Relaxed surfaces of Bi6TaO12 (R-3)

Miller indices refer to the conventional cell with roughly a = 10.3 Å, c = 9.6 Å. A slab's termination, or an adsorbate's site, needn't be the most stable one. Unless it was free, the lattice is the bulk crystal's, which may come from another functional.

A (11-20) slab (12 Bi, 24 O and 2 Ta atoms), relaxed in RPBE with the first 18 atoms held:
38
Lattice="6.9051 0 0 -2.3593 8.5735 0 0 0 24.7219" pbc="T T F"
O 2.614 8.321 10.251
O 0.114 4.155 10.391
Bi 1.118 6.724 10.512
O -1.779 6.989 10.829
O 3.074 2.586 10.982
Bi 4.59 4.883 11.196
O 0.233 1.153 11.361
O 2.5 5.443 11.654
Bi 1.169 3.047 11.989
Bi 4.557 1.239 12.733
O 0.866 7.417 13.068
O 5.492 3.133 13.361
Bi -1.224 7.977 13.526
O 2.652 1.701 13.74
O 5.146 5.871 13.893
Bi 2.249 6.136 14.21
O 5.612 0.132 14.331
O 0.752 4.539 14.471
Bi 3.347 5.526 7.562
O 2.115 3.083 7.869
O 4.206 7.387 8.131
Bi 0.097 3.682 8.279
O 1.501 5.872 8.505
O 6.412 1.639 8.688
Bi 3.405 1.765 8.986
O 4.459 4.462 9.031
O 1.962 0.202 9.276
Ta -2.343 8.561 9.626
Ta 5.709 4.299 15.096
O 3.764 4.084 15.446
Bi 2.32 2.521 15.736
O -1.093 8.398 15.691
O -0.687 2.648 16.034
O 1.865 6.989 16.217
Bi 5.628 0.604 16.443
O -0.84 5.473 16.591
O 3.61 1.204 16.853
Bi 0.019 7.334 17.16

A (11-20) slab with O added as an adsorbate (12 Bi, 25 O and 2 Ta atoms), relaxed in RPBE with the first 24 atoms held:
39
Lattice="6.9051 0 0 -2.3593 8.5735 0 0 0 24.7219" pbc="T T F"
Bi 3.347 5.526 6.312
O 2.115 3.083 6.619
O 4.206 7.387 6.881
Bi 0.097 3.682 7.029
O 1.501 5.872 7.255
O 6.412 1.639 7.438
Bi 3.405 1.765 7.736
O 4.459 4.462 7.781
O 1.962 0.202 8.026
Ta -2.343 8.561 8.376
O 2.614 8.321 9.001
O 0.114 4.155 9.141
Bi 1.118 6.724 9.262
O -1.779 6.989 9.579
O 3.074 2.586 9.732
Bi 4.59 4.883 9.946
O 0.233 1.153 10.111
O 2.5 5.443 10.404
Bi 1.169 3.047 10.739
Bi 4.557 1.239 11.483
O 0.866 7.417 11.818
O 5.492 3.133 12.111
Bi -1.224 7.977 12.276
O 2.652 1.701 12.49
O 5.133 5.857 12.509
Bi 2.292 6.047 12.739
O 0.864 4.453 13.038
O 5.548 0.095 13.173
Ta -1.184 4.32 13.707
O 3.879 4.038 14.238
Bi 2.349 2.514 14.474
O -1.14 8.5 14.503
O -0.511 2.773 14.815
O -0.684 5.626 15.105
Bi 5.743 0.765 15.176
O 1.952 6.595 15.384
O 3.625 1.026 15.535
Bi -0.105 7.423 16.003
O 2.958 7.106 16.155

A (11-20) slab with O added as an adsorbate (12 Bi, 25 O and 2 Ta atoms), relaxed in RPBE with the first 24 atoms held:
39
Lattice="6.9051 0 0 -2.3593 8.5735 0 0 0 24.7219" pbc="T T F"
Bi 3.347 5.526 6.312
O 2.115 3.083 6.619
O 4.206 7.387 6.881
Bi 0.097 3.682 7.029
O 1.501 5.872 7.255
O 6.412 1.639 7.438
Bi 3.405 1.765 7.736
O 4.459 4.462 7.781
O 1.962 0.202 8.026
Ta -2.343 8.561 8.376
O 2.614 8.321 9.001
O 0.114 4.155 9.141
Bi 1.118 6.724 9.262
O -1.779 6.989 9.579
O 3.074 2.586 9.732
Bi 4.59 4.883 9.946
O 0.233 1.153 10.111
O 2.5 5.443 10.404
Bi 1.169 3.047 10.739
Bi 4.557 1.239 11.483
O 0.866 7.417 11.818
O 5.492 3.133 12.111
Bi -1.224 7.977 12.276
O 2.652 1.701 12.49
O 5.144 5.845 12.548
O 5.647 0.097 13.114
Bi 2.191 6.125 13.114
O 0.781 4.439 13.268
Ta 5.643 4.289 13.828
O 3.709 4.101 14.172
O -1.041 8.54 14.331
Bi 2.223 2.528 14.473
O 6.129 2.612 14.806
O 1.761 7.204 15.012
Bi 5.444 0.575 15.191
O -0.907 5.562 15.23
O 3.576 1.301 15.766
Bi -0.338 7.469 16.006
O 4.35 8.448 16.608

A (11-20) slab with O added as an adsorbate (12 Bi, 25 O and 2 Ta atoms), relaxed in RPBE with the first 24 atoms held:
39
Lattice="6.9051 0 0 -2.3593 8.5735 0 0 0 24.7219" pbc="T T F"
Bi 3.347 5.526 6.312
O 2.115 3.083 6.619
O 4.206 7.387 6.881
Bi 0.097 3.682 7.029
O 1.501 5.872 7.255
O 6.412 1.639 7.438
Bi 3.405 1.765 7.736
O 4.459 4.462 7.781
O 1.962 0.202 8.026
Ta -2.343 8.561 8.376
O 2.614 8.321 9.001
O 0.114 4.155 9.141
Bi 1.118 6.724 9.262
O -1.779 6.989 9.579
O 3.074 2.586 9.732
Bi 4.59 4.883 9.946
O 0.233 1.153 10.111
O 2.5 5.443 10.404
Bi 1.169 3.047 10.739
Bi 4.557 1.239 11.483
O 0.866 7.417 11.818
O 5.492 3.133 12.111
Bi -1.224 7.977 12.276
O 2.652 1.701 12.49
O -1.57 5.841 12.703
Bi 2.248 6.228 12.974
O 5.643 0.033 13.117
O 0.97 4.354 13.323
Ta 5.659 4.228 13.765
Bi 2.077 2.744 14.333
O 3.839 4.012 14.273
O -0.473 2.503 14.688
O -1.231 8.347 14.71
O 1.676 7.152 14.958
Bi 5.941 0.5 15.161
O -0.772 5.241 15.396
Bi -0.078 7.064 16.081
O 3.706 1.727 16.634
O 3.159 0.906 17.469

A (11-20) slab with Cl added as an adsorbate (12 Bi, 1 Cl, 24 O and 2 Ta atoms), relaxed in RPBE with the first 24 atoms held:
39
Lattice="6.9051 0 0 -2.3593 8.5735 0 0 0 24.7219" pbc="T T F"
Bi 3.347 5.526 6.312
O 2.115 3.083 6.619
O 4.206 7.387 6.881
Bi 0.097 3.682 7.029
O 1.501 5.872 7.255
O 6.412 1.639 7.438
Bi 3.405 1.765 7.736
O 4.459 4.462 7.781
O 1.962 0.202 8.026
Ta -2.343 8.561 8.376
O 2.614 8.321 9.001
O 0.114 4.155 9.141
Bi 1.118 6.724 9.262
O -1.779 6.989 9.579
O 3.074 2.586 9.732
Bi 4.59 4.883 9.946
O 0.233 1.153 10.111
O 2.5 5.443 10.404
Bi 1.169 3.047 10.739
Bi 4.557 1.239 11.483
O 0.866 7.417 11.818
O 5.492 3.133 12.111
Bi -1.224 7.977 12.276
O 2.652 1.701 12.49
O 5.229 5.891 12.739
Bi 2.229 6.144 13.042
O 5.597 0.168 13.138
O 0.766 4.531 13.36
Ta 5.689 4.199 13.694
O 3.786 4.058 14.2
Bi 2.276 2.559 14.461
O -1.1 8.461 14.478
O -0.671 2.666 14.813
O 1.85 6.996 15.045
Bi 5.711 0.622 15.217
O -0.935 5.519 15.541
O 3.589 1.154 15.653
Bi 0.16 7.723 16.004
Cl 5.415 5 17.067

A (11-20) slab (12 Bi, 24 O and 2 Ta atoms), relaxed in RPBE with the first 24 atoms held:
38
Lattice="6.9051 0 0 -2.3593 8.5735 0 0 0 24.7219" pbc="T T F"
Bi 3.347 5.526 6.312
O 2.115 3.083 6.619
O 4.206 7.387 6.881
Bi 0.097 3.682 7.029
O 1.501 5.872 7.255
O 6.412 1.639 7.438
Bi 3.405 1.765 7.736
O 4.459 4.462 7.781
O 1.962 0.202 8.026
Ta -2.343 8.561 8.376
O 2.614 8.321 9.001
O 0.114 4.155 9.141
Bi 1.118 6.724 9.262
O -1.779 6.989 9.579
O 3.074 2.586 9.732
Bi 4.59 4.883 9.946
O 0.233 1.153 10.111
O 2.5 5.443 10.404
Bi 1.169 3.047 10.739
Bi 4.557 1.239 11.483
O 0.866 7.417 11.818
O 5.492 3.133 12.111
Bi -1.224 7.977 12.276
O 2.652 1.701 12.49
O 5.105 5.874 12.534
Bi 2.269 6.084 12.994
O 5.64 0.141 13.091
O 0.771 4.478 13.101
Ta 5.709 4.293 13.791
O 3.753 4.116 14.165
O -1.077 8.421 14.438
Bi 2.326 2.518 14.482
O -0.715 2.684 14.79
O 1.9 6.977 14.991
Bi 5.652 0.619 15.192
O -0.783 5.52 15.224
O 3.62 1.194 15.589
Bi 0.045 7.359 15.9

A (10-10) slab (24 Bi, 48 O and 4 Ta atoms), relaxed in r2SCAN:
76
Lattice="9.4549 0 0 0 10.335 0 0 0 28.1684" pbc="T T F"
Bi 6.296 5.944 7.664
Bi 3.323 3.82 7.97
O 3.722 5.85 7.968
O 5.801 4.017 8.22
O 8.27 5.622 8.344
O 1.322 4.204 8.62
O 5.85 7.052 9.362
Bi 3.267 7.422 9.362
Ta 0.116 5.219 9.633
O 1.237 6.794 9.647
O 3.79 3.194 9.911
Bi 6.182 2.868 10.065
O 8.419 3.544 10.22
Bi 2.871 0.919 10.583
O 0.314 0.754 10.825
Bi 9.262 8.823 10.89
O 8.449 6.446 11.051
O 3.701 6.497 11.185
O 2.585 9.209 11.199
O 4.875 0.867 11.379
O 0.977 4.515 11.403
Bi 6.298 6.726 11.43
O 5.924 4.399 11.506
O 7.255 9.188 11.557
Bi 9.351 2.508 11.813
Bi 3.163 4.443 11.999
O 7.333 1.718 12.16
O 2.147 2.101 12.236
Ta 6.15 0.057 12.674
O 0.373 8.37 12.836
Bi 2.986 8.168 13.01
O 5.048 8.846 12.996
Bi 9.405 5.916 13.296
O 8.857 3.669 13.441
Bi 6.457 3.583 13.667
O 7.025 5.714 13.802
O 2.145 5.441 13.875
O 5.215 1.159 14.073
O 4.24 4.008 14.096
O 7.31 10.061 14.294
O 2.43 9.789 14.367
Bi 2.998 1.584 14.502
O 0.598 1.499 14.728
Bi 0.05 9.586 14.872
O 4.407 6.656 15.172
Bi 6.469 7.335 15.159
O 9.082 7.132 15.332
Ta 3.305 5.11 15.494
O 7.308 3.066 15.933
O 2.122 3.449 16.009
Bi 6.292 0.725 16.169
Bi 0.104 2.659 16.356
O 2.2 6.315 16.611
O 3.531 0.768 16.662
Bi 3.156 8.776 16.738
O 8.478 0.652 16.765
O 4.58 4.301 16.789
O 6.87 6.293 16.97
O 5.754 9.005 16.983
O 1.006 9.056 17.117
O 9.141 4.413 17.343
Bi 0.192 6.68 17.278
Bi 6.583 4.248 17.585
O 1.035 1.623 17.948
Bi 3.273 2.3 18.103
O 5.665 1.974 18.257
O 8.218 8.709 18.522
Ta 9.339 10.284 18.536
Bi 6.188 8.08 18.806
O 3.605 8.45 18.806
O 8.133 0.963 19.549
O 1.185 9.881 19.825
O 3.654 1.15 19.948
Bi 6.132 1.347 20.199
O 5.733 9.652 20.2
Bi 3.159 9.558 20.504

A (0001) slab (24 Bi, 48 O and 4 Ta atoms), relaxed in r2SCAN:
76
Lattice="10.335 0 0 5.1675 8.9504 0 0 0 26.5776" pbc="T T F"
O 8.685 0.432 7.524
O 1.199 1.213 7.524
O 5.618 7.305 7.524
O 9.096 4.481 8.026
O 12.241 5.636 8.026
O 9.668 7.783 8.026
Ta 0 0 8.326
Bi 11.18 3.852 8.397
Bi 8.081 6.292 8.397
Bi 11.744 7.756 8.397
Bi 3.271 1.025 8.651
Bi 7.812 2.32 8.651
Bi 4.42 5.605 8.651
O 6.347 0.845 9.254
O 2.726 3.032 9.254
O 6.43 5.074 9.254
O 9.653 1.619 9.63
O 14.441 7.55 9.63
O 6.911 8.731 9.63
O 10.997 4.383 10.473
O 8.633 6.186 10.473
O 11.375 7.332 10.473
O 3.928 1.019 10.763
O 7.489 2.892 10.763
O 4.086 5.039 10.763
Bi 5.91 0.481 11.47
Bi 2.629 3.592 11.47
Bi 6.963 4.878 11.47
Ta 10.335 5.967 11.731
Bi 9.507 2.151 11.77
Bi 14.053 7.158 11.77
Bi 7.444 8.592 11.77
O 8.453 0.356 12.11
O 1.249 1.451 12.11
O 5.8 7.143 12.11
O 9.012 4.968 12.684
O 11.861 5.32 12.684
O 10.132 7.612 12.684
O 5.371 1.338 13.894
O 3.641 3.63 13.894
O 6.491 3.982 13.894
O 9.703 1.808 14.468
O 14.253 7.499 14.468
O 7.049 8.594 14.468
Bi 8.058 0.359 14.808
Bi 1.449 1.792 14.808
Ta 5.167 2.983 14.847
Bi 5.995 6.799 14.808
Bi 8.539 4.073 15.107
Bi 12.873 5.359 15.107
Bi 9.593 8.469 15.107
O 11.417 3.911 15.815
O 8.014 6.058 15.815
O 11.574 7.932 15.815
O 4.127 1.619 16.104
O 6.87 2.765 16.104
O 4.506 4.567 16.104
O 8.592 0.219 16.947
O 1.061 1.4 16.947
O 5.849 7.331 16.947
O 9.072 3.876 17.324
O 12.777 5.919 17.324
O 9.156 8.106 17.324
Bi 11.083 3.345 17.926
Bi 7.691 6.63 17.926
Bi 12.232 7.925 17.926
Bi 3.759 1.194 18.181
Bi 7.422 2.658 18.181
Bi 4.322 5.098 18.181
Ta 0 0 18.252
O 5.834 1.167 18.551
O 3.261 3.314 18.551
O 6.407 4.469 18.551
O 9.884 1.645 19.054
O 14.303 7.738 19.054
O 6.817 8.518 19.054

A (11-20) slab (12 Bi, 24 O and 2 Ta atoms), relaxed in r2SCAN with the first 16 atoms held:
38
Lattice="6.7481 0 0 -2.3322 8.3604 0 0 0 24.574" pbc="T T F"
O 0.101 4.058 10.344
Bi 1.017 6.549 10.47
O -1.781 6.812 10.83
O 2.987 2.534 10.947
Bi 4.468 4.726 11.19
O 0.191 1.156 11.315
O 2.41 5.309 11.588
Bi 1.122 3.014 11.957
Bi 4.46 1.167 12.617
O 0.84 7.232 12.986
O 5.391 3.024 13.259
Bi -1.219 7.814 13.384
O 2.595 1.647 13.627
O 5.031 5.728 13.744
Bi 2.232 5.992 14.104
O 5.481 0.122 14.23
Bi 3.225 5.321 7.577
O 2.043 3.053 7.945
O 3.993 7.168 8.211
Bi 0.033 3.625 8.262
O 1.424 5.73 8.506
O 6.244 1.614 8.687
Bi 3.35 1.728 8.987
O 4.328 4.326 9.056
O 1.917 0.191 9.299
Ta 4.41 8.355 9.642
O 2.468 8.171 10.335
O 0.782 4.369 14.239
Ta -1.16 4.186 14.932
O 3.665 3.989 15.275
O -1.079 8.214 15.518
Bi 2.232 2.452 15.587
O -0.662 2.566 15.887
O 1.825 6.81 16.068
Bi 5.549 0.555 16.312
O -0.744 5.373 16.363
O 3.539 1.127 16.629
Bi 0.024 7.22 16.997

A (21-31) slab (24 Bi, 48 O and 4 Ta atoms), relaxed in r2SCAN:
76
Lattice="6.7481 0 0 -3.4984 13.5635 0 0 0 30.9184" pbc="T T F"
Bi 3.506 2.101 7.688
O 4.275 0.469 8.63
O 1.666 2.083 8.554
O 4.223 3.521 9.045
O -0.25 7.23 10.426
Bi 1.127 1.843 10.574
O -0.29 4.061 10.7
Bi 1.142 5.647 10.691
Bi 0.947 13.472 10.654
Bi 0.818 9.521 10.812
Ta 4.552 3.69 10.886
Bi 4.482 7.655 10.978
O 2.473 0.224 11.195
O 4.103 5.523 11.245
O 5.037 1.812 11.273
O 2.528 3.294 11.31
O 2.015 8.152 11.781
O -1.004 9.511 11.786
O 1.455 11.062 12.179
O 1.057 5.608 12.774
O 4.712 3.609 13.05
O 4.39 7.542 13.093
O 0.681 1.577 13.346
O 1.367 13.531 13.528
Bi 2.032 3.753 13.699
O -2.955 12.05 13.806
Bi -1.294 13.434 13.779
Bi 2.078 7.564 13.872
Bi 5.485 1.909 14.018
Bi -1.447 9.522 13.983
Ta 1.987 11.517 13.968
Bi -1.366 5.626 14.102
O 2.477 9.727 14.413
O -0.004 8.002 14.459
O -0.02 11.309 14.543
O 3.304 2.035 14.806
O -0.007 3.725 14.9
O 3.309 5.232 14.918
O 2.024 11.979 16
O -1.407 13.486 16.018
O 5.528 1.612 16.113
O -1.395 5.901 16.375
O 2.856 7.484 16.505
O -1.41 9.209 16.46
Bi -0.049 11.585 16.817
Bi 3.347 1.738 16.901
Bi 0.033 7.689 16.935
Ta 3.347 5.693 16.951
Bi 3.255 9.646 17.046
Bi -0.12 3.777 17.14
O 1.54 5.161 17.113
Bi -3.447 13.457 17.219
O 3.966 3.68 17.39
O 1.402 2.071 17.573
O 0.944 9.669 17.826
O 4.12 0.039 17.868
O -2.472 11.603 18.145
O 3.879 6.149 18.739
O -0.411 7.7 19.132
O 3.319 9.058 19.138
O 6.304 0.353 19.608
O 3.795 1.836 19.646
O -0.389 3.423 19.724
O 1.231 11.688 19.673
Bi 0.851 9.556 19.94
Ta 0.781 13.521 20.032
Bi 4.516 7.689 20.107
Bi -2.556 11.564 20.227
O -1.125 13.15 20.218
Bi 0.957 1.805 20.344
Bi 4.387 3.738 20.264
O -1.164 9.981 20.492
O 4.609 0.127 21.873
O 4.556 3.179 22.288
O 0.418 1.565 22.364
Bi 5.326 1.547 23.23

A (40-41) slab (30 Bi, 60 O and 5 Ta atoms), relaxed in r2SCAN with the first 35 atoms held:
95
Lattice="10.335 0 0 5.1675 12.9548 0 0 0 25.6123" pbc="T T F"
O 11.579 11.814 10.707
Bi 2.253 2.616 10.959
O 5.652 10.287 11.011
Bi 9.568 12.41 11.287
O 9.694 9.769 11.549
O 1.885 0.072 11.63
O 11.462 7.175 11.55
Bi 11.821 9.32 11.591
O 8.45 2.358 11.805
Bi 3.681 6.065 11.844
O 5.808 5.616 11.886
O 4.04 8.209 11.884
Bi 5.934 2.974 12.148
O 9.851 5.098 12.423
Bi 13.249 12.768 12.476
O 3.923 3.57 12.728
O 6.779 8.402 12.701
Ta 5.167 9.569 12.806
O 1.244 2.613 12.885
O 13.891 10.736 12.911
Bi 7.421 6.371 13.136
O 5.652 1.086 13.189
Bi 9.568 3.209 13.464
O 9.694 0.568 13.727
O 6.295 10.929 13.728
Bi 1.486 0.119 13.769
O 7.052 3.826 13.807
O 3.283 6.112 13.982
Bi 8.849 9.819 14.021
O 10.976 9.37 14.063
O 9.208 11.963 14.062
Bi 11.102 6.728 14.326
O 4.683 8.852 14.601
Bi 2.914 3.567 14.653
O 9.091 7.324 14.905
O 4.596 0.713 7.318
Bi 9.252 11.608 7.441
O 11.283 11.081 7.497
Bi 11.263 8.43 7.799
O 3.113 7.481 7.89
O 14.356 10.887 8.324
Bi 2.674 5.26 8.389
O 9.325 9.178 8.419
O 7.053 0.804 8.615
Ta 5.129 2.006 8.608
O 3.617 3.097 8.563
O 6.404 3.392 8.683
O 10.956 6.599 8.875
Bi 12.636 11.796 8.92
O 6.348 7.743 9.013
Bi 4.303 8.681 9.219
O 12.247 9.432 9.436
O 8.64 11.827 9.426
O 4.381 5.747 9.542
Bi 6.54 5.67 9.577
Bi 8.881 2.379 9.671
O 10.931 1.785 9.847
O 9.214 4.495 9.78
Bi 5.912 12.251 9.972
Bi 8.113 9.03 10.147
O 12.023 4.698 10.324
O 4.805 1.414 10.369
O 14.194 12.681 10.509
Ta 10.265 5.866 10.608
O 8.686 7.002 10.661
Ta 5.237 0.318 15.004
O 11.984 12.137 14.951
O 6.476 6.458 15.104
O 10.697 4.769 15.243
O 3.479 1.486 15.288
Bi 12.557 10.108 15.466
Bi 4.423 6.887 15.64
O 6.288 1.689 15.832
O 4.571 4.399 15.765
Bi 6.622 3.805 15.942
Bi 8.962 0.514 16.035
O 0.787 0.437 16.071
O 12.03 7.312 16.186
O 8.423 9.707 16.176
Bi 6.032 10.457 16.394
O 14.322 11.396 16.599
Bi 8.034 7.343 16.692
O 9.714 12.539 16.737
O 9.098 2.791 16.93
O 1.55 3.087 17.05
Ta 10.373 4.177 17.005
O 8.449 5.38 16.997
Bi 2.493 0.923 17.224
O 11.345 9.961 17.193
O 6.314 8.251 17.289
O 7.222 11.657 17.722
Bi 9.407 10.708 17.813
O 9.387 8.057 18.115
Bi 11.418 7.53 18.171
O 10.907 5.471 18.294

A (3-1-21) slab (24 Bi, 48 O and 4 Ta atoms), relaxed in r2SCAN with the first 42 atoms held:
76
Lattice="6.7481 0 0 3.4984 13.5635 0 0 0 30.266" pbc="T T F"
Bi 4.565 8.389 11.755
O 6.133 3.043 11.909
O 7.363 8.769 11.987
Bi 2.184 3.424 12.141
O 5.773 0.358 12.491
O 5.481 6.037 12.587
Bi 3.454 11.96 12.605
O 3.665 2.082 12.999
Bi 7.862 6.977 13.114
O 3.172 7.668 13.261
O 5.319 12.788 13.355
Ta 5.582 2.041 13.54
O 2.595 4.858 13.725
O 4.742 9.979 13.82
Bi 6.801 10.669 13.967
O 0.751 2 14.081
Bi 4.46 5.686 14.476
O 9.181 11.609 14.494
O 5.391 3.724 14.59
Bi 2.232 0.659 14.94
O 7.299 8.877 15.094
O 5.031 1.04 15.172
Bi 3.35 9.257 15.326
O 6.939 6.192 15.676
Bi 1.122 4.23 15.79
O 6.648 11.871 15.772
O 4.831 7.916 16.185
Bi 9.028 12.811 16.299
O 4.338 13.501 16.446
O 2.987 5.059 16.541
Ta 6.748 7.875 16.726
O 3.761 10.691 16.911
O 2.41 2.249 17.006
Bi 4.468 2.939 17.152
O 8.665 7.834 17.267
O 6.849 3.879 17.679
Bi 5.626 11.52 17.661
O 6.557 9.558 17.775
Bi 3.398 6.492 18.125
O 4.967 1.147 18.279
O 6.197 6.873 18.358
Bi 1.017 1.528 18.512
Bi 7.836 12.709 7.939
O 5.825 12.482 8.209
O 8.479 11.016 8.958
Bi 4.556 11.127 9.199
O 4.64 0.388 9.537
Bi 2.387 6.179 9.533
O 8.435 8.238 9.494
O 6.118 10.085 10.134
O 4.165 6.953 10.176
Ta 8.003 9.781 10.432
O 3.52 4.243 10.682
Bi 5.569 4.805 10.847
O 4.453 12.437 10.825
O 3.177 9.982 11.206
O 8.031 5.82 11.266
Bi 3.802 0.003 11.402
O 8.129 11.602 11.736
O 7.7 11.878 18.53
Bi 8.528 9.913 18.864
O 4.299 4.096 19
O 5.903 13.497 19.06
Bi 6.761 5.111 19.419
O 4.627 11.043 19.441
O 2.062 5.673 19.584
Ta 4.327 0.135 19.834
O 1.417 2.963 20.09
O 9.711 13.395 20.132
Bi 3.195 3.738 20.733
O 7.69 9.528 20.729
O 3.895 1.678 20.772
Bi 4.524 12.353 21.067
O 7.349 12.463 21.308
O 3.255 10.998 22.057
Bi 7.992 10.771 22.327

A (11-20) slab with H added as an adsorbate (12 Bi, 1 H, 24 O and 2 Ta atoms), relaxed in RPBE with the first 24 atoms held:
39
Lattice="6.9051 0 0 -2.3593 8.5735 0 0 0 24.7219" pbc="T T F"
Bi 3.347 5.526 6.312
O 2.115 3.083 6.619
O 4.206 7.387 6.881
Bi 0.097 3.682 7.029
O 1.501 5.872 7.255
O 6.412 1.639 7.438
Bi 3.405 1.765 7.736
O 4.459 4.462 7.781
O 1.962 0.202 8.026
Ta -2.343 8.561 8.376
O 2.614 8.321 9.001
O 0.114 4.155 9.141
Bi 1.118 6.724 9.262
O -1.779 6.989 9.579
O 3.074 2.586 9.732
Bi 4.59 4.883 9.946
O 0.233 1.153 10.111
O 2.5 5.443 10.404
Bi 1.169 3.047 10.739
Bi 4.557 1.239 11.483
O 0.866 7.417 11.818
O 5.492 3.133 12.111
Bi -1.224 7.977 12.276
O 2.652 1.701 12.49
O 5.2 5.867 12.64
Bi 2.248 6.163 13.03
O 5.568 0.145 13.152
O 0.771 4.555 13.349
Ta 5.728 4.231 13.685
O 3.822 4.085 14.272
Bi 2.317 2.555 14.47
O -1.103 8.427 14.471
O -0.647 2.662 14.793
O 1.848 6.931 15.071
Bi 5.696 0.649 15.219
O -0.926 5.516 15.488
O 3.587 1.14 15.642
H 5.105 5.498 15.915
Bi 0.117 7.608 15.979

A (11-20) slab with H added as an adsorbate (12 Bi, 1 H, 24 O and 2 Ta atoms), relaxed in RPBE with the first 24 atoms held:
39
Lattice="6.9051 0 0 -2.3593 8.5735 0 0 0 24.7219" pbc="T T F"
Bi 3.347 5.526 6.312
O 2.115 3.083 6.619
O 4.206 7.387 6.881
Bi 0.097 3.682 7.029
O 1.501 5.872 7.255
O 6.412 1.639 7.438
Bi 3.405 1.765 7.736
O 4.459 4.462 7.781
O 1.962 0.202 8.026
Ta -2.343 8.561 8.376
O 2.614 8.321 9.001
O 0.114 4.155 9.141
Bi 1.118 6.724 9.262
O -1.779 6.989 9.579
O 3.074 2.586 9.732
Bi 4.59 4.883 9.946
O 0.233 1.153 10.111
O 2.5 5.443 10.404
Bi 1.169 3.047 10.739
Bi 4.557 1.239 11.483
O 0.866 7.417 11.818
O 5.492 3.133 12.111
Bi -1.224 7.977 12.276
O 2.652 1.701 12.49
O 5.106 5.874 12.584
Bi 2.207 6.068 12.934
O 5.594 0.158 13.145
O 0.734 4.481 13.119
Ta 5.653 4.375 13.653
O 3.799 4.024 14.203
Bi 2.362 2.454 14.504
O -1.073 8.313 14.465
O -0.653 2.621 14.947
O 1.858 6.945 15.026
Bi 5.543 0.343 15.242
O -0.807 5.374 15.302
O 3.627 1.158 15.682
H -0.743 3.034 15.826
Bi -0.032 7.233 15.942

A (11-20) slab with N added as an adsorbate (12 Bi, 1 N, 24 O and 2 Ta atoms), relaxed in RPBE with the first 24 atoms held:
39
Lattice="6.9051 0 0 -2.3593 8.5735 0 0 0 24.7219" pbc="T T F"
Bi 3.347 5.526 6.312
O 2.115 3.083 6.619
O 4.206 7.387 6.881
Bi 0.097 3.682 7.029
O 1.501 5.872 7.255
O 6.412 1.639 7.438
Bi 3.405 1.765 7.736
O 4.459 4.462 7.781
O 1.962 0.202 8.026
Ta -2.343 8.561 8.376
O 2.614 8.321 9.001
O 0.114 4.155 9.141
Bi 1.118 6.724 9.262
O -1.779 6.989 9.579
O 3.074 2.586 9.732
Bi 4.59 4.883 9.946
O 0.233 1.153 10.111
O 2.5 5.443 10.404
Bi 1.169 3.047 10.739
Bi 4.557 1.239 11.483
O 0.866 7.417 11.818
O 5.492 3.133 12.111
Bi -1.224 7.977 12.276
O 2.652 1.701 12.49
O 5.25 5.885 12.693
Bi 2.275 6.177 12.897
O 5.703 0.042 13.21
O 0.88 4.41 13.357
Ta 5.623 4.229 13.748
O 3.753 4.055 14.21
Bi 2.055 2.765 14.298
O -0.67 2.572 14.783
O 1.826 7.001 15.05
Bi 5.657 0.568 15.271
O -0.917 5.378 15.355
O -0.587 8.509 16.036
O 3.451 1.418 16.244
Bi 0.383 6.507 16.463
N 2.714 0.583 16.898

A (11-20) slab with N added as an adsorbate (12 Bi, 1 N, 24 O and 2 Ta atoms), relaxed in RPBE with the first 24 atoms held:
39
Lattice="6.9051 0 0 -2.3593 8.5735 0 0 0 24.7219" pbc="T T F"
Bi 3.347 5.526 6.312
O 2.115 3.083 6.619
O 4.206 7.387 6.881
Bi 0.097 3.682 7.029
O 1.501 5.872 7.255
O 6.412 1.639 7.438
Bi 3.405 1.765 7.736
O 4.459 4.462 7.781
O 1.962 0.202 8.026
Ta -2.343 8.561 8.376
O 2.614 8.321 9.001
O 0.114 4.155 9.141
Bi 1.118 6.724 9.262
O -1.779 6.989 9.579
O 3.074 2.586 9.732
Bi 4.59 4.883 9.946
O 0.233 1.153 10.111
O 2.5 5.443 10.404
Bi 1.169 3.047 10.739
Bi 4.557 1.239 11.483
O 0.866 7.417 11.818
O 5.492 3.133 12.111
Bi -1.224 7.977 12.276
O 2.652 1.701 12.49
O 5.078 5.905 12.828
Bi 2.2 6.064 12.815
O 5.67 0.222 13.194
O 0.687 4.578 13.339
Ta 5.636 4.288 13.594
O 3.868 3.856 14.289
Bi 2.351 2.387 14.52
O -1.074 8.289 14.551
O 2.051 6.954 15.115
Bi 5.661 0.216 15.286
O -0.506 2.971 15.252
O 3.6 0.968 15.73
O -0.903 5.041 15.754
Bi 0.197 7.527 16.053
N -0.484 3.887 16.26

A (11-20) slab with OH added as an adsorbate (12 Bi, 1 H, 25 O and 2 Ta atoms), relaxed in RPBE with the first 24 atoms held:
40
Lattice="6.9051 0 0 -2.3593 8.5735 0 0 0 24.7219" pbc="T T F"
Bi 3.347 5.526 6.312
O 2.115 3.083 6.619
O 4.206 7.387 6.881
Bi 0.097 3.682 7.029
O 1.501 5.872 7.255
O 6.412 1.639 7.438
Bi 3.405 1.765 7.736
O 4.459 4.462 7.781
O 1.962 0.202 8.026
Ta -2.343 8.561 8.376
O 2.614 8.321 9.001
O 0.114 4.155 9.141
Bi 1.118 6.724 9.262
O -1.779 6.989 9.579
O 3.074 2.586 9.732
Bi 4.59 4.883 9.946
O 0.233 1.153 10.111
O 2.5 5.443 10.404
Bi 1.169 3.047 10.739
Bi 4.557 1.239 11.483
O 0.866 7.417 11.818
O 5.492 3.133 12.111
Bi -1.224 7.977 12.276
O 2.652 1.701 12.49
O 5.215 5.865 12.713
Bi 2.247 6.205 13.025
O 5.574 0.124 13.151
O 0.777 4.573 13.415
Ta -1.144 4.198 13.674
O 3.865 4.082 14.384
Bi 2.319 2.543 14.48
O -1.094 8.462 14.494
O -0.603 2.622 14.776
O 1.843 6.969 15.063
Bi 5.741 0.606 15.225
O -0.893 5.469 15.559
O 3.602 1.141 15.675
H 4.189 5.045 15.79
Bi 0.161 7.71 16.018
O 4.812 5.603 16.353
